Relaxed structures from a DFT study of randomly placed Au vacancies in AuAl (P21/m); 6.0 per 100 lattice sites, or 12% of the Au sites

They can include metastable forms, forms that only their symmetry keeps from distorting, and reference structures, such as a clean host or a free molecule. Many lattices were held, and may come from another functional. Learned potentials proposed many of the starting structures, and made any amorphous part.

A periodic cell (100 Al and 88 Au atoms), relaxed in PBEsol with the lattice free:
188
Lattice="-6.5939 -3.4026 12.2667 -6.242 13.5748 -0.0789 -12.3213 -6.7891 -6.3085" pbc="T T T"
Al -11.826 -2.817 -5.286
Al -11.827 -5.856 -5.217
Al -15.335 6.008 -4.646
Al -15.028 -0.915 -4.43
Al -8.912 -4.284 -4.331
Al -15.016 2.643 -4.326
Au -17.722 5.957 -3.496
Au -17.473 2.592 -3.377
Au -11.228 -4.222 -3.275
Au -13.602 -2.713 -3.312
Au -13.589 7.508 -3.268
Au -13.488 0.766 -3.228
Au -11.249 2.64 -3.237
Au -13.585 4.486 -3.242
Au -7.295 -2.468 -3.096
Al -15.988 -2.559 -2.235
Al -9.822 -2.325 -2.206
Al -10.009 0.557 -2.23
Al -15.95 0.788 -2.212
Al -16.031 4.368 -2.249
Al -9.841 4.556 -2.213
Al -9.747 7.428 -2.183
Al -15.998 7.554 -2.22
Al -12.829 -0.982 -1.453
Al -19.287 5.895 -1.463
Al -12.981 -4.304 -1.357
Al -19.167 2.568 -1.401
Al -6.422 -0.839 -1.284
Al -12.995 2.556 -1.325
Al -12.758 6.017 -1.336
Al -6.888 6.288 -1.288
Al -7.45 8.967 -1.32
Al -12.885 9.297 -1.331
Al -6.773 2.482 -1.222
Au -10.531 -4.17 -0.385
Au -16.726 2.54 -0.353
Au -10.51 2.56 -0.376
Au -10.317 9.243 -0.389
Au -16.764 -4.311 -0.307
Au -16.836 5.953 -0.29
Au -10.612 -0.969 -0.159
Au -16.779 -0.857 -0.208
Au -8.259 0.698 -0.182
Au -14.427 4.338 -0.166
Au -10.504 6.029 -0.164
Au -14.435 -5.955 -0.099
Au -14.454 -2.54 -0.105
Au -8.113 -2.494 -0.095
Au -14.404 0.741 -0.113
Au -4.289 2.336 -0.125
Au -20.683 4.17 -0.129
Au -8.189 4.356 -0.13
Au -4.334 5.999 -0.123
Au -14.404 7.629 -0.102
Au -8.175 11.176 -0.031
Au -4.205 -0.72 0.098
Au -1.969 4.018 0.076
Al -5.982 7.787 0.845
Al -12.052 -5.811 0.928
Al -18.278 -2.61 0.928
Al -18.296 0.912 0.913
Al -12.026 0.889 0.907
Al -18.29 4.173 0.876
Al -12.058 4.212 0.915
Al -5.805 4.168 0.934
Al -5.688 -2.66 1.003
Al -11.951 7.827 0.998
Al -5.881 11.038 0.996
Al -12.206 -2.7 1.058
Al -5.986 0.828 1.078
Al -15.192 2.539 1.747
Al -9.044 2.518 1.742
Al -9.14 -4.229 1.78
Al -2.529 1.997 1.767
Al -15.207 5.958 1.797
Al -8.849 5.998 1.811
Al -8.902 9.536 1.816
Al -15.344 -7.714 1.874
Al -15.26 -4.057 1.875
Al -15.11 -1.095 1.916
Al -8.964 -0.863 1.89
Al -21.799 2.594 1.961
Al -1.892 -0.729 2.095
Au -17.641 5.99 2.724
Au -11.433 -0.963 2.818
Au -17.629 -0.817 2.809
Au -19.984 4.193 2.841
Au -5.166 5.948 2.843
Au -11.327 5.952 2.818
Au -13.802 -5.878 2.885
Au -20.016 -2.465 2.904
Au -5.217 -0.882 2.944
Au -13.695 0.77 2.925
Au -20.039 0.942 2.926
Au -17.582 2.535 2.909
Au -11.411 2.576 2.923
Au -13.693 7.733 2.915
Au -7.46 7.77 2.917
Au -17.69 -7.782 2.967
Au -17.711 -4.256 2.975
Au -11.473 -4.21 3.039
Au -7.507 -2.661 2.971
Au -5.092 2.437 2.98
Au -7.447 4.147 2.985
Au -13.714 4.242 3.012
Au -7.566 0.897 3.134
Au -11.281 9.477 3.078
Al -16.176 -6.079 4.043
Al -3.443 0.705 4.015
Al -16.035 0.824 4.007
Al -16.128 4.328 4.017
Al -16.075 7.615 4.009
Al -9.579 11.239 3.96
Al -9.851 -2.559 4.105
Al -16.109 -2.545 4.067
Al -9.974 0.831 4.074
Al -9.812 4.258 4.06
Al -9.798 7.656 4.056
Al -22.888 1.252 4.17
Al -22.918 4.01 4.393
Al -13.062 -0.924 4.844
Al -19.272 5.93 4.769
Al -19.455 -4.27 4.934
Al -13.239 -4.265 4.901
Al -19.268 -0.79 4.852
Al -19.324 2.63 4.864
Al -12.972 6.036 4.857
Al -6.797 5.978 4.924
Al -6.827 -0.941 4.965
Al -13.083 2.524 4.977
Al -6.819 2.573 5.036
Al -13.1 9.3 4.995
Au -17.025 -4.406 5.891
Au -23.164 -0.746 5.862
Au -20.871 0.922 5.935
Au -16.897 2.559 5.93
Au -20.949 4.338 5.95
Au -10.755 -4.308 5.971
Au -10.722 -0.851 5.987
Au -16.937 -0.784 5.962
Au -4.46 -0.841 6.024
Au -10.699 2.593 6.005
Au -16.95 5.967 5.984
Au -10.678 5.955 5.981
Au -10.727 9.269 6.05
Au -14.67 -6.102 6.104
Au -20.819 -2.454 6.092
Au -14.604 -2.51 6.108
Au -8.352 0.805 6.149
Au -14.537 4.365 6.105
Au -14.565 0.799 6.161
Au -8.337 4.308 6.221
Au -14.584 7.556 6.178
Au -8.338 7.646 6.22
Au -8.379 -2.553 6.256
Al -18.356 -2.615 7.135
Al -18.455 4.195 7.118
Al -12.283 -5.907 7.198
Al -12.187 -2.639 7.205
Al -12.193 0.86 7.229
Al -18.447 0.985 7.156
Al -5.945 -2.588 7.268
Al -5.987 0.822 7.3
Al -12.27 4.337 7.294
Al -12.222 7.619 7.332
Al -15.572 -4.305 7.928
Al -15.277 2.746 7.971
Al -9.345 -4.352 8.092
Al -15.418 -0.857 8.114
Al -9.233 -0.874 8.12
Al -9.157 2.52 8.095
Al -15.299 5.758 8.166
Al -9.339 6.075 8.19
Au -17.812 5.935 8.987
Au -13.914 -2.719 9.085
Au -7.695 -2.692 9.191
Au -11.597 -0.996 9.159
Au -13.9 0.928 9.186
Au -11.617 2.654 9.166
Au -7.695 0.774 9.316
Au -11.708 5.948 9.336
Au -13.936 7.65 9.301
Al -16.539 7.914 10.18
Al -10.056 -2.782 10.301
Al -10.152 0.803 10.322
Al -10.039 4.298 10.32
Al -13.098 9.461 11.088
Al -7.114 -1.206 11.212

A periodic cell (100 Al and 88 Au atoms), relaxed in PBEsol with the lattice free:
188
Lattice="-6.649 -3.3745 12.3974 -6.2358 13.4511 -0.0513 -12.285 -6.7288 -6.2994" pbc="T T T"
Al -11.003 -5.704 -5.553
Al -11.776 -2.865 -5.28
Al -15.269 5.852 -4.593
Al -15.022 -0.932 -4.405
Al -15.133 2.592 -4.294
Al -8.831 -4.176 -4.136
Au -17.75 6.126 -3.614
Au -13.543 -2.677 -3.289
Au -11.22 -4.279 -3.238
Au -13.481 0.757 -3.217
Au -17.469 2.487 -3.182
Au -11.252 2.596 -3.179
Au -13.598 4.371 -3.187
Au -13.549 7.393 -3.239
Au -7.254 -2.372 -3.035
Al -15.923 -2.506 -2.151
Al -9.881 -2.306 -2.176
Al -9.96 0.563 -2.165
Al -16.101 4.409 -2.224
Al -9.819 4.506 -2.187
Al -15.863 0.719 -2.088
Al -15.937 7.422 -2.124
Al -9.545 7.402 -2.07
Al -19.169 5.899 -1.461
Al -12.866 -0.933 -1.369
Al -12.984 -4.249 -1.305
Al -19.216 2.54 -1.277
Al -12.774 5.931 -1.284
Al -12.918 9.175 -1.296
Al -6.399 -0.78 -1.215
Al -13.018 2.504 -1.249
Al -6.766 2.468 -1.216
Al -6.873 6.214 -1.222
Au -10.358 9.177 -0.352
Au -16.754 -4.283 -0.284
Au -10.533 -4.152 -0.348
Au -16.748 2.532 -0.308
Au -10.517 2.542 -0.338
Au -4.3 2.355 -0.163
Au -16.835 5.873 -0.171
Au -10.511 5.97 -0.158
Au -14.408 -5.929 -0.053
Au -8.119 -2.47 -0.075
Au -10.624 -0.952 -0.114
Au -16.78 -0.835 -0.064
Au -8.245 0.715 -0.089
Au -20.648 4.233 -0.075
Au -14.447 4.293 -0.08
Au -8.192 4.302 -0.075
Au -4.315 5.923 -0.131
Au -14.451 -2.508 0.009
Au -14.4 7.527 0.026
Au -8.099 11.062 -0.041
Au -4.155 -0.715 0.117
Au -14.411 0.744 0.059
Au -1.935 3.916 0.077
Al -12.048 -5.769 1.01
Al -18.247 -2.633 1.041
Al -5.704 -2.625 1.014
Al -18.311 0.949 1.042
Al -12.014 0.897 1.007
Al -18.296 4.12 1.024
Al -5.805 4.139 0.983
Al -12.076 4.165 0.979
Al -5.924 7.677 0.967
Al -12.191 -2.696 1.118
Al -5.928 0.853 1.119
Al -11.946 7.735 1.067
Al -5.922 10.842 1.231
Al -9.202 -4.191 1.836
Al -2.65 2.054 1.841
Al -9.092 2.525 1.81
Al -8.904 5.952 1.847
Al -8.932 9.444 1.809
Al -15.355 -7.583 1.912
Al -15.312 -4.056 1.944
Al -8.999 -0.863 1.933
Al -21.674 2.53 1.898
Al -15.345 2.518 1.864
Al -15.25 5.884 1.938
Al -15.108 -1.112 2.065
Al -1.903 -0.684 2.052
Au -11.463 -0.97 2.909
Au -17.646 -0.804 2.919
Au -17.671 5.942 2.907
Au -11.372 5.869 2.901
Au -5.173 5.908 2.917
Au -17.688 -7.658 3.024
Au -13.806 -5.811 2.971
Au -7.529 -2.644 2.986
Au -20 -2.526 2.995
Au -5.228 -0.886 2.978
Au -13.722 0.801 3.015
Au -11.425 2.584 3.03
Au -7.455 4.137 3.029
Au -20.032 4.197 2.98
Au -13.708 7.679 2.986
Au -7.513 7.699 2.972
Au -17.706 -4.289 3.117
Au -20.065 0.9 3.103
Au -7.567 0.898 3.141
Au -5.108 2.439 3.068
Au -17.681 2.494 3.134
Au -13.766 4.154 3.094
Au -11.291 9.418 3.144
Au -11.498 -4.15 3.153
Al -3.436 0.682 4.044
Al -9.524 11.151 3.97
Al -9.959 0.811 4.109
Al -9.786 4.246 4.138
Al -16.066 7.564 4.142
Al -9.834 7.581 4.113
Al -16.124 -6.061 4.218
Al -16.137 -2.55 4.175
Al -9.832 -2.525 4.196
Al -16.044 0.818 4.153
Al -22.708 1.176 4.161
Al -22.663 3.941 4.16
Al -16.159 4.265 4.16
Al -13.11 -0.905 4.936
Al -13.036 5.987 4.941
Al -13.274 -4.262 5.031
Al -19.275 -0.881 4.964
Al -6.867 -0.947 4.996
Al -19.356 5.882 4.96
Al -6.791 5.905 5.004
Al -19.491 -4.242 5.097
Al -13.139 2.482 5.087
Al -6.877 2.554 5.098
Al -19.491 2.653 5.083
Al -13.149 9.229 5.072
Au -17.062 -4.388 6.032
Au -4.508 -0.833 6.045
Au -10.725 2.547 6.021
Au -10.793 -4.253 6.073
Au -16.969 -0.796 6.074
Au -10.759 -0.817 6.062
Au -20.908 0.785 6.096
Au -16.994 2.526 6.085
Au -17.002 5.925 6.115
Au -10.731 5.892 6.06
Au -10.75 9.225 6.072
Au -14.64 -2.499 6.228
Au -8.38 0.78 6.229
Au -14.581 4.323 6.231
Au -21.162 4.369 6.2
Au -14.695 -6.037 6.336
Au -20.872 -2.421 6.279
Au -14.608 0.774 6.321
Au -8.36 4.28 6.331
Au -14.619 7.499 6.331
Au -8.374 7.526 6.287
Au -8.406 -2.516 6.372
Al -18.38 -2.6 7.294
Al -12.229 -2.573 7.298
Al -5.972 -2.558 7.345
Al -6.025 0.829 7.35
Al -18.515 0.91 7.305
Al -18.512 4.182 7.277
Al -12.287 -5.827 7.391
Al -12.22 0.872 7.361
Al -12.291 4.235 7.362
Al -12.23 7.591 7.403
Al -15.662 -4.245 8.104
Al -15.36 2.731 8.107
Al -9.417 -4.286 8.216
Al -9.276 -0.883 8.234
Al -9.272 2.475 8.166
Al -15.487 -0.87 8.26
Al -15.333 5.714 8.296
Al -9.328 5.964 8.262
Au -13.936 -2.703 9.217
Au -17.827 5.852 9.191
Au -7.692 -2.7 9.307
Au -11.628 -1 9.292
Au -13.951 0.924 9.316
Au -11.68 2.639 9.329
Au -7.744 0.787 9.405
Au -11.698 5.878 9.35
Au -13.933 7.606 9.389
Al -16.535 7.83 10.338
Al -10.16 0.801 10.427
Al -10.043 4.253 10.442
Al -10.034 -2.75 10.457
Al -13.74 5.594 11.124
Al -12.949 9.319 11.207
Al -7.068 -1.223 11.325
Au -11.015 6.019 12.227

A periodic cell (100 Al and 88 Au atoms), relaxed in PBEsol with the lattice free:
188
Lattice="-5.9864 -3.4278 -12.3387 6.2561 -13.7108 0.1105 -12.6295 -6.8473 5.8818" pbc="T T T"
Au -1.651 -12.836 -12.177
Al -5.586 -6.096 -11.205
Al -5.56 -9.386 -11.099
Al -8.884 -7.785 -10.471
Al -2.441 -18.057 -10.261
Al -2.499 -14.581 -10.289
Al -2.48 -11.073 -10.307
Au -4.908 -18.122 -9.34
Au -11.115 -7.73 -9.285
Au -4.944 -4.404 -9.258
Au -7.228 -16.155 -9.223
Au -4.843 -14.417 -9.187
Au -7.24 -12.958 -9.194
Au -0.95 -12.836 -9.199
Au -7.255 -6.132 -9.195
Au -0.989 -16.299 -9.06
Au -4.86 -7.748 -9.146
Au -7.205 -9.324 -9.039
Al -3.447 -16.361 -8.167
Al -9.693 -12.844 -8.194
Al -3.413 -9.607 -8.188
Al -3.445 -12.532 -8.136
Al -9.525 -6.031 -8.098
Al -9.504 -16.047 -7.965
Al -9.504 -9.455 -7.937
Al -3.273 -6.024 -7.944
Al -12.763 -14.467 -7.458
Al -12.627 -11.215 -7.489
Al -6.408 -11.143 -7.475
Al -12.921 -7.708 -7.379
Al -6.593 -17.777 -7.304
Al -0.235 -11.1 -7.262
Al -6.64 -14.757 -7.169
Al -0.44 -14.489 -7.166
Al -6.678 -4.556 -7.219
Al -6.721 -7.655 -7.122
Au -10.376 -21.519 -6.471
Au -16.744 -11.138 -6.495
Au -10.375 -17.777 -6.354
Au -14.315 -9.58 -6.367
Au -8.145 -19.554 -6.264
Au -14.332 -16.239 -6.346
Au -4.124 -14.552 -6.336
Au -14.354 -12.781 -6.314
Au -4.179 -7.797 -6.259
Au -10.458 -7.629 -6.312
Au -4.112 -18.106 -6.209
Au 2.033 -14.588 -6.184
Au -8.014 -12.863 -6.217
Au -10.329 -11.244 -6.229
Au -4.212 -4.372 -6.171
Au -1.846 -16.386 -6.095
Au -4.219 -10.968 -6.115
Au -1.775 -9.379 -6.084
Au -1.844 -12.663 -6.001
Al -11.828 -19.733 -5.291
Al -11.841 -15.969 -5.342
Al -11.86 -13.071 -5.291
Al -11.917 -9.472 -5.254
Al -11.995 -23.134 -5.186
Al -5.805 -19.655 -5.118
Al -5.611 -16.227 -5.097
Al -5.581 -12.835 -5.129
Al 0.537 -16.236 -4.98
Al 0.556 -9.385 -4.977
Al -5.693 -6.167 -5.03
Al 0.582 -12.909 -4.948
Al -8.365 -7.609 -4.934
Al -8.917 -14.678 -4.653
Al -15.215 -14.55 -4.458
Al -8.865 -21.445 -4.371
Al -8.752 -17.826 -4.386
Al -15.186 -11.191 -4.386
Al -5.143 -9.307 -4.389
Al -8.55 -11.111 -4.328
Al -2.509 -18.032 -4.184
Al -2.792 -14.429 -4.194
Al -2.646 -7.702 -4.239
Al -2.581 -4.34 -4.2
Al 3.478 -14.618 -4.111
Al -2.892 -11.28 -3.841
Au -11.262 -17.902 -3.434
Au -13.562 -16.172 -3.287
Au -11.184 -14.539 -3.266
Au -13.614 -12.902 -3.271
Au -11.204 -11.196 -3.347
Au -13.634 -9.492 -3.269
Au -11.364 -7.712 -3.335
Au -11.275 -21.429 -3.24
Au -5.001 -17.885 -3.215
Au -7.32 -16.08 -3.217
Au -7.134 -13.076 -3.153
Au -7.323 -9.182 -3.209
Au -5.021 -4.273 -3.191
Au -7.409 -19.676 -3.124
Au -1.122 -16.096 -3.067
Au -7.344 -6.096 -3.118
Au -1.13 -6.032 -3.063
Au -1.095 -2.473 -3.066
Au -1.007 -12.987 -2.993
Au 1.278 -11.216 -3.043
Au -1.139 -9.504 -3.006
Au 1.231 -7.732 -3.028
Al -4.532 -13.261 -2.454
Al -9.728 -9.362 -2.32
Al -9.78 -6.048 -2.281
Al -9.8 -19.613 -2.186
Al -9.571 -12.856 -2.248
Al -16.064 -9.518 -2.247
Al -9.698 -16.294 -2.135
Al -3.629 -16.035 -2.101
Al -3.7 -9.116 -2.081
Al 2.572 -13.168 -1.962
Al -3.638 -6.027 -2.003
Al -3.618 -2.5 -2.034
Al 2.769 -9.413 -1.896
Al -6.514 -11.081 -1.629
Al -6.651 -17.956 -1.254
Al -12.961 -11.337 -1.317
Al -13.007 -7.756 -1.329
Al -6.467 -7.682 -1.253
Al -6.679 -4.189 -1.277
Al -0.27 -14.619 -1.161
Al -13.02 -14.357 -1.231
Al -6.714 -14.614 -1.113
Al -0.445 -11.169 -1.079
Al -0.455 -7.686 -1.051
Al -0.456 -4.25 -1.144
Al -0.402 -0.948 -1.114
Au -4.129 -11.305 -0.741
Au -10.503 -11.085 -0.393
Au -10.509 -14.525 -0.319
Au -10.568 -7.762 -0.316
Au -10.546 -17.981 -0.193
Au -4.259 -18.02 -0.241
Au -14.47 -9.573 -0.219
Au -8.068 -9.466 -0.23
Au -8.189 -6.012 -0.201
Au -8.207 -19.681 -0.082
Au -4.351 -14.48 -0.133
Au -1.915 -12.968 -0.061
Au -8.143 -12.692 -0.105
Au 1.957 -11.143 -0.052
Au -8.193 -16.366 -0.001
Au -2.013 -16.193 0
Au 1.924 -14.712 0.041
Au -2.009 -9.417 -0.015
Au -4.266 -7.568 -0.046
Au -1.983 -5.891 0.025
Au 4.236 -12.926 0.112
Au 1.903 -7.689 0.053
Au -2.041 -2.675 0.08
Al -12.058 -12.792 0.904
Al -5.776 -12.603 0.898
Al -5.61 -9.601 0.854
Al -12.071 -9.404 0.868
Al -5.759 -5.695 0.917
Al -5.779 -19.792 1.001
Al -5.736 -16.318 1.048
Al 0.46 -16.553 1.082
Al 0.453 -12.848 1.156
Al 0.418 -9.403 1.191
Al -2.838 -11.194 1.724
Al -8.954 -7.722 1.663
Al -8.963 -14.526 1.754
Al -9.012 -11.032 1.757
Al -8.937 -18.084 1.919
Al -2.757 -18.028 1.875
Al -2.702 -14.486 1.958
Al -2.575 -7.664 1.997
Au -11.369 -10.986 2.804
Au -7.369 -9.386 2.839
Au -5.043 -7.597 2.802
Au -5.145 -18.135 2.927
Au -5.117 -14.386 2.853
Au -7.497 -12.788 2.945
Au -7.459 -6.012 2.944
Au -7.438 -19.915 2.967
Au -7.432 -16.257 2.999
Au -5.082 -11.177 2.969
Au -1.28 -16.306 3.092
Al -9.969 -6.281 3.829
Al -9.892 -12.817 3.912
Al -9.889 -9.171 3.864
Al -3.754 -16.216 4.038
Al -6.846 -18.073 4.876
Al -6.748 -14.498 4.895
Au -10.691 -11.114 5.74

A periodic cell (100 Al and 88 Au atoms), relaxed in PBEsol with the lattice free:
188
Lattice="12.3397 3.4787 6.2952 -0.1339 -13.8584 6.0439 6.4825 -6.941 -12.0046" pbc="T T T"
Au 7.535 -11.081 -9.008
Au 7.513 -7.959 -8.932
Au 5.227 -6.159 -8.902
Au 11.451 -6.095 -8.713
Al 8.92 -5.991 -7.761
Al 9.157 -9.514 -7.601
Al 5.93 -14.843 -7.192
Al 5.817 -11.279 -7.136
Al 5.813 -7.837 -7.012
Al 12.06 -8.064 -6.739
Al 11.983 -4.09 -6.748
Au 8.346 -14.689 -6.092
Au 8.266 -11.377 -6.017
Au 8.249 -7.689 -5.95
Au 4.364 -5.946 -5.96
Au 10.641 -12.922 -5.924
Au 4.386 -9.605 -5.91
Au 10.65 -6.066 -5.842
Au 14.592 -7.869 -5.745
Au 16.922 -6.053 -5.703
Au 14.542 -4.331 -5.75
Al 6.807 -5.797 -5.018
Al 6.85 -16.413 -4.895
Al 6.714 -13.143 -4.867
Al 6.824 -9.579 -4.933
Al 6.778 -19.932 -4.779
Al 13.021 -6.143 -4.751
Al 12.952 -12.952 -4.686
Al 13.001 -9.659 -4.6
Al 9.853 -4.261 -4.191
Al 3.627 -7.796 -4.054
Al 3.742 -4.186 -4.107
Al 9.891 -11.283 -4.014
Al 9.948 -7.883 -4.033
Al 9.827 -18.234 -3.873
Al 9.81 -14.66 -3.925
Al 16.217 -11.534 -3.733
Al 16.276 -7.603 -3.689
Al 16.251 -4.596 -3.685
Au 7.399 -11.331 -3.016
Au 5.121 -9.554 -2.954
Au 7.456 -7.764 -3.049
Au 7.513 -4.341 -3.022
Au 5.194 -2.417 -3.04
Au 5.064 -16.272 -2.942
Au 5.137 -6.053 -2.933
Au 7.403 -18.084 -2.843
Au 7.468 -14.808 -2.809
Au 5.074 -13.171 -2.838
Au 13.727 -7.953 -2.776
Au 11.367 -6.071 -2.786
Au 13.707 -4.376 -2.839
Au 11.344 -2.656 -2.794
Au 11.279 -16.421 -2.709
Au 13.644 -14.596 -2.716
Au 11.362 -12.957 -2.675
Au 11.287 -9.619 -2.734
Au 17.59 -9.575 -2.706
Al 2.677 -6.08 -1.974
Al 2.832 -2.464 -2.005
Al 8.921 -2.529 -1.867
Al 8.934 -12.997 -1.786
Al 8.806 -9.577 -1.779
Al 8.994 -6.12 -1.809
Al 15.013 -9.898 -1.668
Al 15.106 -2.525 -1.724
Al 15.145 -16.386 -1.619
Al 15.219 -6.155 -1.648
Al 8.984 -16.543 -1.475
Al 14.926 -12.639 -1.519
Al 5.858 -0.761 -1.081
Al 5.577 -17.897 -1.007
Al 5.718 -11.506 -1.004
Al 12.449 -11.265 -1.037
Al 5.822 -7.83 -1.022
Al 5.785 -4.259 -1.049
Al 12.017 -7.817 -0.855
Al 12.028 -0.787 -0.883
Al 5.363 -14.743 -0.763
Al 18.208 -14.652 -0.798
Al 12.047 -4.407 -0.825
Al 11.916 -14.889 -0.708
Au 1.969 -7.883 -0.074
Au 1.99 -4.274 -0.123
Au 1.94 -0.789 -0.106
Au 4.283 -9.644 -0.008
Au 8.208 -4.319 0.006
Au 8.145 -14.724 0.12
Au 8.15 -11.444 0.146
Au 8.207 -7.816 0.145
Au 4.29 -6.064 0.082
Au 4.305 -2.505 0.13
Au 8.202 -0.823 0.1
Au 14.426 -14.597 0.238
Au 10.603 -12.938 0.242
Au 10.59 -9.698 0.151
Au 14.386 -7.998 0.22
Au 14.436 -4.329 0.168
Au 10.537 -2.59 0.19
Au 14.434 -0.776 0.225
Au 16.742 -12.911 0.339
Au 16.699 -9.661 0.287
Au 10.516 -6.114 0.341
Au 16.697 -16.429 0.468
Al 6.762 -16.634 1.046
Al 6.65 -9.62 1.108
Al 0.405 -2.536 1.088
Al 13.058 -12.667 1.236
Al 6.677 -6.001 1.186
Al 6.685 -2.586 1.192
Al 6.304 -13.016 1.251
Al 12.943 -2.595 1.314
Al 12.908 -16.382 1.365
Al 12.864 -9.628 1.429
Al 13.003 -6.212 1.38
Al 3.861 -14.398 1.738
Al 3.832 -11.578 1.84
Al 3.612 -7.872 1.948
Al 9.881 -14.749 1.993
Al 3.489 -4.281 1.975
Al 15.727 -11.228 2.069
Al 9.753 -4.328 2.134
Al 3.418 -0.802 2.053
Al 9.804 -11.053 2.193
Al 9.931 -8.145 2.169
Al 15.947 -7.922 2.23
Al 9.726 -0.907 2.172
Al 16.022 -14.65 2.298
Au 1.109 -7.958 2.898
Au 7.36 -14.597 2.983
Au 1.106 -11.189 2.977
Au 7.32 -7.834 3.039
Au 7.275 -11.395 3.075
Au 5.038 -9.653 3.115
Au 13.567 -14.54 3.197
Au 11.252 -12.87 3.203
Au 5.001 -6.025 3.16
Au 13.556 -4.467 3.247
Au 7.315 -4.281 3.207
Au 4.943 -2.553 3.188
Au 7.304 -0.919 3.215
Au 13.606 -0.738 3.201
Au 13.522 -11.128 3.315
Au 11.246 -6.25 3.264
Au 11.304 -2.598 3.277
Au 11.187 0.87 3.339
Al 2.762 -12.977 3.98
Al 2.521 -6.047 3.99
Al 2.701 -9.596 4.135
Al 8.901 -12.992 4.227
Al 8.79 -6.097 4.219
Al 8.815 -9.552 4.282
Al 14.915 -6.375 4.259
Al 8.737 0.862 4.333
Al 15.038 -9.365 4.402
Al 8.903 -2.624 4.359
Al 15.155 -12.898 4.566
Al 12.061 -7.994 4.902
Al 5.66 -11.265 5.07
Al 11.751 -11.114 5.134
Al 5.671 -7.819 5.06
Al 11.878 -4.362 5.2
Al 5.579 -4.079 5.191
Al 11.928 -0.912 5.217
Al 11.872 2.738 5.168
Au 1.817 -11.311 6.015
Au 4.176 -13.001 6.119
Au 8.049 -11.267 6.157
Au 14.415 -11.117 6.247
Au 8.024 -7.75 6.186
Au 10.427 -6.185 6.248
Au 4.156 -9.517 6.303
Au 10.374 -9.367 6.321
Au 14.306 -7.836 6.301
Au 8.076 -4.36 6.274
Au 10.378 -12.95 6.378
Au 10.426 -2.622 6.448
Al 6.509 -12.988 7.347
Al 12.777 -12.855 7.322
Al 6.56 -9.503 7.334
Al 12.741 -9.493 7.382
Al 12.664 -6.135 7.392
Al 12.895 -2.576 7.414
Al 9.575 -11.176 8.25
Al 9.599 -7.436 8.362
Au 7.133 -11.215 9.299
Au 13.408 -11.207 9.258
Au 11.036 -9.322 9.295
